Relaxed structures from a DFT study of an O vacancy near the interface of amorphous Al2O3 on β-Ga2O3(-201)

They can include metastable forms and reference structures, such as a clean host or a free molecule. Learned potentials proposed many of the starting structures, and made any amorphous part.

A reaction's end (Al48Ga60H2O161), relaxed in r2SCAN:
271
Lattice="10.5862 0 0 0.3246 10.5813 0 0 0 25.3893" pbc="T T T"
Al 0.467 9.916 0.013
Ga 5.981 8.666 0.114
Ga 3.697 6.639 0.192
Ga 9.89 2.232 0.325
Ga 7.835 0.127 0.398
Ga 1.701 4.223 0.418
O 3.394 4.838 0.781
O 5.462 6.927 0.763
O 0.411 5.498 1.045
O 7.613 9.062 1.025
O 0.994 2.658 1.053
O 6.229 4.004 1.113
O 8.4 6.114 1.135
O 4.774 9.935 1.07
O 9.594 0.453 1.162
O 6.663 1.415 1.233
O 3.888 1.896 1.196
O 2.619 7.673 1.244
O 10.495 8.478 1.288
O 1.85 10.412 1.272
O 8.835 3.359 1.386
Ga 4.354 3.746 2.042
Ga 6.476 5.858 1.987
Ga 3.218 9.256 2.125
Ga 2.086 1.587 2.184
Ga 1.057 7.159 2.213
Ga 8.707 7.999 2.161
Ga 5.074 0.778 2.383
Ga 7.291 2.869 2.443
Ga 9.407 4.919 2.451
Ga 10.85 10.094 2.611
O 2.778 3.19 3.133
O 4.956 5.285 3.09
O 7.142 7.335 3.139
O 3.311 0.366 3.236
O 9.912 6.693 3.23
O 5.514 2.524 3.272
O 7.685 4.603 3.316
O 2.087 6.015 3.41
O 4.295 8.174 3.395
O 1.518 8.811 3.359
O 0.649 1.06 3.457
O 9.276 9.416 3.46
O 6.452 10.251 3.498
O 8.331 1.739 3.598
O 10.534 3.911 3.564
Ga 3.808 6.47 3.936
Ga 5.998 8.518 3.974
Ga 7.798 0.073 4.143
Ga 10.028 2.239 4.138
Ga 1.681 4.338 4.061
Ga 3.117 0.555 5.071
Ga 5.344 2.714 5.109
Ga 9.759 6.873 5.098
Ga 7.581 4.7 5.155
Ga 1.449 8.923 5.191
O 4.824 1.024 5.601
O 7.054 3.035 5.731
O 9.244 5.214 5.733
O 0.839 7.297 5.746
O 3.107 9.451 5.726
O 6.36 5.877 5.84
O 2.038 1.752 5.929
O 4.183 3.862 5.899
O 1.478 4.5 5.931
O 3.667 6.623 5.853
O 5.93 8.727 5.914
O 10.884 10.203 5.89
O 7.658 0.154 6.032
O 9.853 2.379 5.989
O 8.614 8.053 6.002
Ga 5.801 0.005 6.792
Ga 7.03 7.323 6.797
Ga 9.407 9.596 6.837
Ga 4.817 5.361 6.926
Ga 1.891 6.236 6.95
Ga 4.105 8.347 6.926
Ga 0.527 1.166 6.976
Ga 8.101 2.017 7.006
Ga 2.671 3.261 6.964
Ga 10.285 4.149 6.979
O 5.315 7.127 7.933
O 4.765 9.9 7.947
O 9.312 0.741 7.968
O 6.522 1.389 7.969
O 0.915 2.905 7.989
O 8.725 3.556 8.019
O 3.104 5.025 7.979
O 0.339 5.671 8.01
O 2.543 7.782 7.961
O 1.555 0.07 8.204
O 3.727 2.185 8.184
O 5.887 4.307 8.189
O 8.05 6.452 8.193
O 10.251 8.559 8.207
H 7.408 9.149 8.509
H 7.357 9.889 8.621
Ga 3.258 0.498 8.756
Ga 5.408 2.63 8.782
Ga 7.569 4.763 8.786
Ga 9.759 6.868 8.779
Ga 1.389 8.966 8.761
Ga 9.187 0.913 9.822
Ga 0.787 3.057 9.845
Ga 2.986 5.174 9.846
Ga 5.188 7.291 9.795
O 0.294 1.367 10.402
O 2.486 3.492 10.403
O 4.681 5.625 10.423
O 6.897 7.622 10.389
O 9.133 9.796 10.406
O 3.125 0.664 10.627
O 8.021 2.083 10.64
O 10.212 4.242 10.65
O 4.052 8.474 10.627
O 1.297 9.1 10.638
O 5.28 2.783 10.656
O 7.47 4.867 10.673
O 1.839 6.357 10.687
O 9.673 7.001 10.665
O 6.204 10.578 10.725
Ga 7.456 9.281 10.85
Ga 1.352 0.314 11.623
Ga 8.669 3.621 11.629
Ga 2.51 7.883 11.639
Ga 6.452 1.59 11.703
Ga 3.514 2.445 11.661
Ga 5.676 4.55 11.697
Ga 0.264 5.773 11.682
Ga 7.896 6.544 11.693
Ga 10.192 8.739 11.654
Ga 4.602 10.035 11.674
O 8.369 8.339 12.454
O 1.976 1.832 12.643
O 6.92 3.295 12.745
O 4.118 3.985 12.669
O 6.327 6.064 12.724
O 2.884 9.629 12.68
O 10.731 10.295 12.656
O 7.521 0.425 12.842
O 4.708 1.206 12.751
O 9.698 2.591 12.85
O 9.116 5.469 12.791
O 0.641 7.553 12.816
O 5.711 8.924 12.839
O 1.286 4.704 12.873
O 3.46 6.876 12.969
Ga 9.226 0.903 13.359
Ga 0.811 3.022 13.397
Ga 2.958 5.175 13.466
Ga 5.167 7.277 13.476
Ga 7.338 9.388 13.578
Al 4.651 1.229 14.55
Al 6.881 3.394 14.546
Al 2.784 9.748 14.451
Al 9.135 5.517 14.611
Al 0.557 7.657 14.628
O 6.291 1.765 15.006
O 4.45 10.157 14.951
O 8.54 3.898 15.073
O 10.768 5.989 15.135
O 1.291 0.27 15.153
O 9.07 0.989 15.195
O 0.728 2.941 15.228
O 5.662 4.545 15.217
O 2.155 8.255 15.178
O 2.877 5.072 15.277
O 8.006 6.716 15.307
O 5.335 7.395 15.326
O 3.513 2.328 15.376
O 9.96 8.774 15.403
O 7.258 9.507 15.354
Al 6.434 6.085 15.928
Al 1.841 1.74 16.025
Al 4.057 3.918 16.107
Al 7.295 0.721 16.166
Al 9.633 2.76 16.215
Al 5.535 9.062 16.216
Al 10.495 10.378 16.177
Al 1.353 5.166 16.453
Al 8.456 8.313 16.479
O 7.961 2.298 17.048
Al 2.325 8.326 16.989
O 5.618 0.154 17.078
O 0.095 1.398 17.127
O 10.466 4.191 17.192
O 1.492 6.793 17.347
O 3.933 9.066 17.277
O 8.713 10.228 17.269
O 2.641 4.178 17.436
O 6.941 5.256 17.393
O 6.736 8.086 17.368
O 1.023 9.481 17.45
O 2.586 1.056 17.56
O 5.093 3.523 17.669
O 9.305 7.194 17.715
Al 4.07 0.163 17.934
Al 6.97 3.411 18.101
Al 1.055 0.447 18.297
Al 8.214 5.936 18.377
Al 3.806 4.113 18.728
Al 0.327 7.407 18.703
Al 7.79 0.517 18.859
Al 10.213 4.091 18.924
O 8.459 4.246 18.996
Al 6.618 8.258 19.141
O 6.628 1.9 19.161
O 10.7 5.734 19.555
O 2.099 7.898 19.609
O 4.361 0.441 19.675
O 4.172 5.561 19.653
O 7.479 6.793 19.732
O 4.912 8.335 19.713
O 7.541 9.616 19.73
O 0.47 2.854 19.845
O 9.156 0.674 19.894
O 10.298 8.574 19.922
O 1.173 0.156 19.958
O 3.487 2.929 19.995
Al 3.6 7.17 20.117
Al 5.214 2.058 20.271
Al 1.94 3.052 20.814
Al 4.41 9.707 20.8
Al 10.538 1.257 20.911
O 5.818 3.712 20.944
Al 1.23 9.089 20.852
Al 9.063 9.585 20.882
Al 5.032 5.289 21.33
Al 0.329 5.805 21.304
Al 7.99 6.478 21.404
O 1.668 4.643 21.656
O 9.245 5.221 21.828
O 4.089 6.847 21.796
O 2.914 9.405 21.762
O 1.576 1.804 21.945
O 8.651 8.015 21.927
O 10.607 10.219 21.921
O 5.408 1.462 21.959
O 0.911 7.313 21.985
O 6.407 6.223 22.075
O 5.551 9.302 22.074
O 9.505 2.193 22.222
O 8.152 10.541 22.303
Al 6.17 0.056 22.733
Al 5.616 3.122 22.745
O 4.295 4.389 22.746
Al 5.486 7.629 22.823
Al 8.9 3.716 22.883
Al 9.263 0.633 23.212
Al 2.656 4.739 23.157
O 7.202 3.687 23.463
Al 3.106 9.389 23.553
Al 1.746 1.698 23.669
Al 0.985 7.351 23.721
Al 8.632 8.266 23.678
O 6.923 7.945 23.983
O 3.066 0.511 24.079
O 2.072 3.384 24.13
O 2.195 6.111 24.19
O 9.874 7.019 24.223
O 4.272 8.141 24.172
O 1.526 8.934 24.243
O 0.243 1.006 24.341
O 5.283 2.399 24.382
O 9.766 4.126 24.385
O 9.415 9.709 24.391
O 6.216 10.482 24.483
O 8.27 1.653 24.65
Al 4.502 0.953 25.118
Al 6.831 2.865 25.12
Al 9.593 5.632 25.276

A reaction's end (Al48Ga60H2O161), relaxed in r2SCAN:
271
Lattice="10.5862 0 0 0.3246 10.5813 0 0 0 25.3893" pbc="T T T"
Al 0.472 9.92 0.014
Ga 5.986 8.671 0.116
Ga 3.702 6.644 0.192
Ga 9.895 2.237 0.325
Ga 7.841 0.131 0.399
Ga 1.706 4.228 0.416
O 3.399 4.843 0.78
O 5.468 6.932 0.765
O 0.415 5.502 1.045
O 7.619 9.066 1.026
O 0.999 2.663 1.052
O 6.234 4.008 1.112
O 8.405 6.121 1.135
O 4.779 9.939 1.071
O 9.599 0.457 1.162
O 6.667 1.419 1.233
O 3.893 1.9 1.196
O 2.626 7.677 1.246
O 10.502 8.483 1.289
O 1.855 10.416 1.272
O 8.842 3.365 1.385
Ga 4.359 3.751 2.042
Ga 6.483 5.864 1.988
Ga 3.225 9.26 2.127
Ga 2.091 1.593 2.183
Ga 1.063 7.165 2.213
Ga 8.713 8.004 2.162
Ga 5.079 0.783 2.383
Ga 7.296 2.876 2.442
Ga 9.414 4.925 2.451
Ga 10.857 10.1 2.611
O 2.784 3.195 3.133
O 4.962 5.289 3.091
O 7.149 7.341 3.142
O 3.317 0.371 3.236
O 9.919 6.699 3.231
O 5.519 2.53 3.27
O 7.691 4.612 3.313
O 2.094 6.021 3.412
O 4.303 8.18 3.4
O 1.527 8.816 3.36
O 0.655 1.067 3.455
O 9.283 9.421 3.46
O 6.457 10.255 3.498
O 8.337 1.747 3.595
O 10.541 3.918 3.564
Ga 3.815 6.475 3.937
Ga 6.006 8.523 3.981
Ga 7.803 0.081 4.137
Ga 10.033 2.246 4.137
Ga 1.687 4.343 4.061
Ga 3.125 0.563 5.071
Ga 5.351 2.723 5.108
Ga 9.767 6.881 5.098
Ga 7.586 4.711 5.153
Ga 1.462 8.929 5.192
O 4.831 1.033 5.6
O 7.061 3.046 5.726
O 9.249 5.223 5.733
O 0.847 7.305 5.746
O 3.12 9.459 5.73
O 6.367 5.886 5.843
O 2.045 1.76 5.927
O 4.19 3.87 5.899
O 1.484 4.508 5.931
O 3.677 6.63 5.855
O 5.942 8.733 5.922
O 10.896 10.21 5.885
O 7.666 0.164 6.026
O 9.859 2.389 5.987
O 8.619 8.058 6.003
Ga 5.821 0.03 6.793
Ga 7.039 7.329 6.803
Ga 9.417 9.606 6.827
Ga 4.824 5.367 6.927
Ga 4.119 8.354 6.926
Ga 0.535 1.173 6.976
Ga 8.108 2.029 7.006
Ga 2.677 3.268 6.965
Ga 10.292 4.157 6.977
Ga 1.898 6.242 6.951
O 5.324 7.134 7.939
O 9.32 0.748 7.96
O 6.531 1.41 7.964
O 0.919 2.909 7.988
O 8.732 3.567 8.019
O 3.108 5.03 7.981
O 0.344 5.678 8.01
O 2.554 7.789 7.96
O 4.788 9.909 7.953
O 1.567 0.074 8.2
O 3.733 2.19 8.184
O 5.89 4.319 8.193
O 8.053 6.461 8.199
O 10.259 8.563 8.2
H 7.597 9.303 8.521
H 6.857 9.375 8.605
Ga 3.268 0.504 8.758
Ga 5.414 2.64 8.781
Ga 7.573 4.771 8.789
Ga 9.765 6.875 8.778
Ga 1.396 8.971 8.758
Ga 9.169 0.904 9.813
Ga 0.777 3.049 9.844
Ga 2.976 5.166 9.848
Ga 5.177 7.275 9.804
O 0.28 1.359 10.396
O 2.476 3.484 10.404
O 4.67 5.612 10.429
O 6.878 7.605 10.417
O 9.112 9.779 10.378
O 3.119 0.66 10.627
O 8.011 2.076 10.639
O 10.205 4.237 10.65
O 4.042 8.467 10.627
O 1.29 9.097 10.635
O 5.275 2.78 10.656
O 7.466 4.862 10.675
O 1.832 6.352 10.686
O 9.668 6.998 10.664
O 6.19 10.568 10.723
Ga 7.442 9.271 10.851
Ga 1.341 0.31 11.618
Ga 8.662 3.612 11.626
Ga 2.499 7.878 11.642
Ga 10.182 8.732 11.644
Ga 6.442 1.582 11.7
Ga 3.506 2.438 11.661
Ga 5.669 4.541 11.702
Ga 0.256 5.768 11.681
Ga 7.887 6.537 11.703
Ga 4.592 10.027 11.677
O 8.365 8.336 12.454
O 1.965 1.826 12.641
O 10.715 10.29 12.644
O 6.914 3.288 12.745
O 4.11 3.976 12.672
O 6.319 6.051 12.735
O 2.876 9.625 12.679
O 7.512 0.418 12.837
O 4.701 1.201 12.751
O 9.69 2.587 12.849
O 9.112 5.468 12.793
O 0.638 7.552 12.813
O 5.703 8.917 12.843
O 1.279 4.7 12.873
O 3.454 6.87 12.969
Ga 9.216 0.898 13.356
Ga 0.803 3.017 13.396
Ga 2.951 5.169 13.466
Ga 5.16 7.269 13.48
Ga 7.331 9.382 13.578
Al 4.646 1.226 14.55
Al 6.878 3.391 14.546
Al 2.78 9.745 14.451
Al 9.132 5.515 14.613
Al 0.553 7.655 14.626
O 6.288 1.762 15.005
O 4.445 10.155 14.952
O 8.536 3.896 15.073
O 10.765 5.987 15.135
O 1.285 0.266 15.151
O 9.064 0.985 15.193
O 0.723 2.936 15.226
O 5.658 4.541 15.219
O 2.152 8.253 15.178
O 2.873 5.068 15.277
O 8.002 6.714 15.308
O 5.331 7.391 15.33
O 3.509 2.325 15.376
O 9.956 8.772 15.402
O 7.254 9.504 15.355
Al 6.43 6.081 15.928
Al 1.836 1.736 16.024
Al 4.053 3.914 16.108
Al 7.291 0.718 16.166
Al 9.63 2.758 16.214
Al 5.531 9.059 16.218
Al 10.491 10.375 16.176
Al 1.351 5.166 16.454
Al 8.453 8.31 16.479
O 7.959 2.295 17.048
Al 2.322 8.325 16.989
O 5.614 0.152 17.078
O 0.091 1.395 17.126
O 10.466 4.189 17.191
O 1.49 6.792 17.347
O 3.93 9.064 17.278
O 8.71 10.226 17.269
O 2.64 4.179 17.438
O 6.938 5.255 17.394
O 6.734 8.086 17.37
O 1.02 9.478 17.45
O 2.582 1.053 17.559
O 5.092 3.52 17.67
O 9.303 7.193 17.716
Al 4.066 0.162 17.935
Al 6.969 3.41 18.101
Al 1.051 0.444 18.297
Al 8.211 5.936 18.378
Al 3.806 4.115 18.729
Al 0.325 7.408 18.703
Al 7.79 0.517 18.859
Al 10.213 4.092 18.924
O 8.459 4.245 18.996
Al 6.618 8.259 19.142
O 6.628 1.9 19.162
O 10.7 5.735 19.555
O 2.099 7.899 19.609
O 4.359 0.442 19.675
O 4.174 5.563 19.653
O 7.479 6.793 19.733
O 4.913 8.336 19.714
O 7.542 9.617 19.731
O 0.47 2.854 19.845
O 9.158 0.675 19.893
O 10.297 8.575 19.923
O 1.174 0.156 19.957
O 3.488 2.93 19.996
Al 3.601 7.171 20.118
Al 5.214 2.059 20.271
Al 1.941 3.054 20.814
Al 4.41 9.708 20.801
Al 10.539 1.258 20.91
O 5.819 3.714 20.943
Al 1.231 9.089 20.853
Al 9.064 9.586 20.882
Al 5.034 5.291 21.329
Al 0.33 5.807 21.304
Al 7.991 6.48 21.405
O 1.669 4.645 21.655
O 9.247 5.223 21.828
O 4.09 6.849 21.796
O 2.915 9.407 21.762
O 1.577 1.805 21.944
O 8.652 8.017 21.928
O 10.608 10.22 21.921
O 5.409 1.463 21.959
O 0.912 7.315 21.985
O 6.409 6.225 22.076
O 5.552 9.305 22.075
O 9.507 2.195 22.222
O 8.154 10.543 22.304
Al 6.171 0.058 22.733
Al 5.618 3.124 22.744
O 4.298 4.391 22.745
Al 5.488 7.631 22.824
Al 8.902 3.718 22.882
Al 9.266 0.636 23.212
Al 2.658 4.742 23.156
O 7.204 3.689 23.462
Al 3.108 9.391 23.553
Al 1.749 1.7 23.669
Al 0.988 7.354 23.721
Al 8.634 8.27 23.679
O 6.925 7.948 23.984
O 3.068 0.513 24.078
O 2.076 3.386 24.129
O 2.196 6.113 24.191
O 9.876 7.022 24.224
O 4.274 8.142 24.173
O 1.529 8.936 24.244
O 0.246 1.009 24.341
O 5.286 2.402 24.381
O 9.769 4.129 24.384
O 9.418 9.712 24.392
O 6.219 10.485 24.484
O 8.274 1.656 24.65
Al 4.505 0.955 25.118
Al 6.834 2.867 25.119
Al 9.596 5.635 25.276

A reaction's end (Al48Ga60H2O161), relaxed in r2SCAN:
271
Lattice="10.5862 0 0 0.3246 10.5813 0 0 0 25.3893" pbc="T T T"
Al 0.472 9.92 0.014
Ga 5.986 8.671 0.116
Ga 3.703 6.644 0.192
Ga 9.895 2.237 0.324
Ga 7.841 0.131 0.398
Ga 1.706 4.228 0.416
O 3.399 4.843 0.78
O 5.468 6.932 0.765
O 0.415 5.502 1.045
O 7.619 9.066 1.026
O 0.999 2.663 1.052
O 6.234 4.008 1.111
O 8.405 6.121 1.135
O 4.779 9.939 1.07
O 9.599 0.457 1.162
O 6.668 1.419 1.233
O 3.893 1.9 1.195
O 2.626 7.677 1.246
O 10.502 8.483 1.288
O 1.855 10.416 1.272
O 8.842 3.366 1.385
Ga 4.359 3.751 2.041
Ga 6.483 5.864 1.988
Ga 3.225 9.261 2.126
Ga 2.091 1.593 2.183
Ga 1.063 7.165 2.213
Ga 8.713 8.004 2.162
Ga 5.079 0.783 2.383
Ga 7.297 2.876 2.441
Ga 9.414 4.926 2.45
Ga 10.857 10.1 2.611
O 2.784 3.195 3.132
O 4.963 5.29 3.091
O 7.149 7.341 3.142
O 3.317 0.371 3.236
O 9.919 6.7 3.231
O 5.52 2.53 3.27
O 7.691 4.612 3.313
O 2.094 6.021 3.411
O 4.303 8.18 3.4
O 1.527 8.817 3.36
O 0.655 1.067 3.455
O 9.283 9.421 3.46
O 6.457 10.256 3.498
O 8.337 1.747 3.595
O 10.541 3.918 3.563
Ga 3.815 6.475 3.937
Ga 6.006 8.523 3.98
Ga 7.803 0.081 4.137
Ga 10.034 2.246 4.136
Ga 1.688 4.343 4.061
Ga 3.125 0.563 5.07
Ga 5.351 2.723 5.108
Ga 9.767 6.881 5.098
Ga 7.587 4.711 5.152
Ga 1.462 8.929 5.192
O 4.83 1.033 5.6
O 7.061 3.046 5.726
O 9.25 5.223 5.733
O 0.848 7.304 5.745
O 3.12 9.46 5.73
O 6.367 5.886 5.843
O 2.045 1.76 5.927
O 4.19 3.87 5.899
O 1.484 4.508 5.931
O 3.677 6.63 5.855
O 5.942 8.734 5.922
O 10.896 10.21 5.885
O 7.666 0.164 6.026
O 9.859 2.389 5.987
O 8.62 8.058 6.003
Ga 5.822 0.03 6.792
Ga 7.039 7.33 6.803
Ga 9.417 9.606 6.827
Ga 4.824 5.368 6.926
Ga 4.119 8.354 6.926
Ga 0.535 1.173 6.976
Ga 8.108 2.029 7.005
Ga 2.677 3.267 6.965
Ga 10.292 4.157 6.977
Ga 1.898 6.242 6.95
O 5.324 7.134 7.939
O 9.32 0.748 7.961
O 6.531 1.41 7.963
O 0.919 2.909 7.988
O 8.732 3.567 8.019
O 3.108 5.03 7.981
O 0.344 5.677 8.01
O 2.555 7.789 7.96
O 4.788 9.909 7.953
O 1.567 0.073 8.2
O 3.733 2.19 8.184
O 5.89 4.319 8.193
O 8.053 6.461 8.199
O 10.259 8.563 8.2
H 7.591 9.303 8.525
H 6.851 9.382 8.608
Ga 3.268 0.504 8.758
Ga 5.414 2.64 8.781
Ga 7.573 4.771 8.789
Ga 9.765 6.875 8.778
Ga 1.396 8.971 8.758
Ga 9.169 0.903 9.813
Ga 0.777 3.048 9.844
Ga 2.976 5.166 9.848
Ga 5.178 7.275 9.804
O 0.28 1.359 10.396
O 2.477 3.484 10.404
O 4.671 5.611 10.429
O 6.879 7.605 10.417
O 9.113 9.778 10.378
O 3.12 0.66 10.627
O 8.012 2.075 10.64
O 4.043 8.466 10.628
O 1.291 9.097 10.635
O 5.275 2.779 10.656
O 10.206 4.237 10.65
O 7.466 4.862 10.675
O 1.832 6.352 10.686
O 9.668 6.998 10.664
O 6.191 10.567 10.724
Ga 7.442 9.271 10.852
Ga 1.342 0.309 11.618
Ga 8.662 3.612 11.626
Ga 2.5 7.878 11.642
Ga 10.183 8.732 11.644
Ga 6.443 1.581 11.7
Ga 3.507 2.438 11.661
Ga 5.67 4.54 11.703
Ga 0.257 5.768 11.681
Ga 7.887 6.536 11.703
Ga 4.592 10.027 11.677
O 8.365 8.336 12.455
O 1.966 1.826 12.641
O 10.716 10.29 12.644
O 6.915 3.288 12.745
O 4.11 3.976 12.672
O 6.32 6.051 12.735
O 2.876 9.625 12.679
O 7.513 0.417 12.838
O 4.702 1.2 12.751
O 9.69 2.587 12.849
O 9.113 5.468 12.793
O 0.638 7.552 12.813
O 5.704 8.917 12.844
O 1.279 4.699 12.873
O 3.454 6.87 12.97
Ga 9.217 0.898 13.356
Ga 0.804 3.017 13.396
Ga 2.951 5.169 13.466
Ga 5.16 7.269 13.48
Ga 7.332 9.382 13.579
Al 6.878 3.391 14.546
Al 2.78 9.745 14.451
Al 4.647 1.226 14.55
Al 9.132 5.515 14.613
Al 0.553 7.655 14.626
O 6.288 1.762 15.005
O 4.446 10.155 14.952
O 8.536 3.896 15.073
O 10.766 5.987 15.135
O 1.285 0.266 15.151
O 9.065 0.985 15.193
O 0.723 2.936 15.226
O 5.658 4.541 15.219
O 2.152 8.253 15.178
O 2.873 5.068 15.277
O 8.002 6.714 15.308
O 5.331 7.391 15.33
O 3.509 2.325 15.376
O 9.957 8.772 15.402
O 7.254 9.504 15.355
Al 6.43 6.081 15.928
Al 1.837 1.736 16.024
Al 4.054 3.914 16.108
Al 7.291 0.718 16.166
Al 9.631 2.758 16.214
Al 5.531 9.059 16.218
Al 10.491 10.375 16.176
Al 1.351 5.166 16.454
Al 8.453 8.311 16.479
O 7.959 2.296 17.048
Al 2.323 8.325 16.989
O 5.614 0.152 17.078
O 0.091 1.395 17.126
O 10.466 4.189 17.191
O 1.49 6.792 17.347
O 3.93 9.064 17.278
O 8.71 10.227 17.269
O 2.64 4.179 17.438
O 6.938 5.255 17.394
O 6.735 8.086 17.37
O 1.02 9.478 17.45
O 2.582 1.053 17.559
O 5.092 3.52 17.67
O 9.303 7.193 17.716
Al 4.066 0.162 17.935
Al 6.969 3.41 18.101
Al 1.051 0.445 18.297
Al 8.211 5.936 18.378
Al 3.806 4.115 18.729
Al 0.325 7.408 18.703
Al 7.79 0.517 18.859
Al 10.213 4.092 18.924
O 8.459 4.246 18.996
Al 6.618 8.259 19.143
O 6.629 1.9 19.161
O 10.7 5.735 19.555
O 2.099 7.899 19.609
O 4.359 0.443 19.675
O 4.174 5.563 19.653
O 7.479 6.793 19.733
O 4.913 8.336 19.714
O 7.542 9.617 19.731
O 0.47 2.854 19.845
O 9.158 0.675 19.893
O 10.298 8.575 19.922
O 1.174 0.156 19.957
O 3.488 2.93 19.996
Al 3.601 7.171 20.117
Al 5.214 2.059 20.27
Al 1.941 3.054 20.814
Al 4.41 9.708 20.8
Al 10.539 1.258 20.91
O 5.819 3.714 20.943
Al 1.232 9.089 20.852
Al 9.065 9.586 20.882
Al 5.035 5.291 21.329
Al 0.331 5.807 21.304
Al 7.991 6.48 21.405
O 1.67 4.645 21.655
O 9.247 5.223 21.827
O 4.09 6.849 21.796
O 2.915 9.407 21.762
O 1.577 1.805 21.944
O 8.652 8.017 21.928
O 10.609 10.22 21.921
O 5.41 1.463 21.958
O 0.913 7.315 21.985
O 6.409 6.225 22.076
O 5.552 9.305 22.075
O 9.508 2.195 22.222
O 8.155 10.543 22.304
Al 6.171 0.058 22.732
Al 5.619 3.124 22.744
O 4.298 4.391 22.745
Al 5.488 7.631 22.824
Al 8.903 3.718 22.882
Al 9.266 0.636 23.212
Al 2.659 4.742 23.156
O 7.204 3.689 23.462
Al 3.108 9.391 23.553
Al 1.749 1.7 23.669
Al 0.988 7.354 23.721
Al 8.634 8.27 23.679
O 6.925 7.948 23.984
O 3.069 0.513 24.078
O 2.076 3.386 24.128
O 2.196 6.113 24.19
O 9.876 7.022 24.223
O 4.274 8.142 24.173
O 1.529 8.936 24.243
O 0.246 1.009 24.341
O 5.286 2.402 24.381
O 9.77 4.129 24.384
O 9.418 9.712 24.391
O 6.219 10.485 24.483
O 8.274 1.657 24.65
Al 4.505 0.956 25.118
Al 6.834 2.868 25.119
Al 9.596 5.635 25.276
